Relaxed structures: P63/mmc SrIn2P2(0001) on P-3m1 Ge2Sb2Te5(0001)

1 cell of SrIn2P2(0001) on 1 of Ge2Sb2Te5(0001), with [2-1-10] along [11-20]; the film is strained by +3.3% and +3.3% in the plane and −2.1% along its normal. The learned potential PET-MAD placed the film on the substrate, for up to three pairs of terminations. DFT then relaxed up to 6 Å on each side of the interface, with the rest of the substrate held and the rest of the film rigid, and the same atoms of each slab alone.

The strained slab of P63/mmc SrIn2P2(0001) alone (6 In, 6 P and 3 Sr atoms), relaxed in r2SCAN+rVV10:
15
Lattice="4.2433 0 0 -2.1216 3.6748 0 0 0 38.4" pbc="T T F"
In 2.101 1.222 7.396
P 2.098 3.674 8.504
Sr -0.019 2.446 10.441
P 2.104 1.221 12.35
In 2.104 3.671 13.433
In 2.104 3.669 16.213
P 2.104 1.219 17.297
Sr -0.017 2.443 19.2
P 2.104 3.668 21.102
In 2.104 1.219 22.186
In 2.104 1.22 24.966
P 2.104 3.67 26.049
Sr -0.015 2.448 27.971
P 2.104 1.224 29.859
In 2.103 3.668 31.026
